Relaxed crystal structures

Ba2LaPaO6 (P21/c), relaxed in r2SCAN:
{"group": "P2_1/c", "cell": {"a": 6.307, "b": 6.345, "c": 10.911, "beta": 125.12}, "sites": [["Ba", "4e", 0.2589, 0.0309, 0.7498], ["La", "2a", 0, 0, 0], ["Pa", "2d", 0.5, 0, 0.5], ["O", "4e", 0.1737, 0.0278, 0.2636], ["O", "4e", 0.2729, 0.7008, 0.0463], ["O", "4e", 0.3514, 0.2251, 0.051]]}
